Relaxed crystal structures

ScAuGe (P63/mmc), relaxed in PBE:
{"group": "P6_3/mmc", "cell": {"a": 4.382, "c": 6.887}, "sites": [["Sc", "2a", 0, 0, 0], ["Au", "2c", "1/3", "2/3", 0.25], ["Ge", "2d", "1/3", "2/3", 0.75]]}

ScHfAu (F-43m), relaxed in PBE:
{"group": "F-43m", "cell": {"a": 6.572}, "sites": [["Hf", "4b", 0.5, 0.5, 0.5], ["Au", "4c", 0.25, 0.25, 0.25], ["Sc", "4a", 0, 0, 0]]}

TaAuZn (F-43m), relaxed in r2SCAN:
{"group": "F-43m", "cell": {"a": 6.07}, "sites": [["Ta", "4b", 0.5, 0.5, 0.5], ["Au", "4c", 0.25, 0.25, 0.25], ["Zn", "4a", 0, 0, 0]]}

HfAuTl (F-43m), relaxed in r2SCAN:
{"group": "F-43m", "cell": {"a": 6.48}, "sites": [["Hf", "4b", 0.5, 0.5, 0.5], ["Au", "4c", 0.25, 0.25, 0.25], ["Tl", "4a", 0, 0, 0]]}
